Relaxed surfaces of AsLa (Fm-3m)

Miller indices refer to the conventional cell with roughly a = 6.2 Å. A slab's termination, or an adsorbate's site, needn't be the most stable one. Unless it was free, the lattice is the bulk crystal's, which may come from another functional.

A (100) slab (5 As and 5 La atoms), relaxed in r2SCAN:
10
Lattice="4.3849 0 0 0 4.3849 0 0 0 28.0423" pbc="T T F"
La 0 0 7.91
As 2.192 2.192 7.852
As 0 0 10.918
La 2.192 2.192 10.918
La 0 0 14.021
As 2.192 2.192 14.021
As 0 0 17.124
La 2.192 2.192 17.125
La 0 0 20.133
As 2.192 2.192 20.191
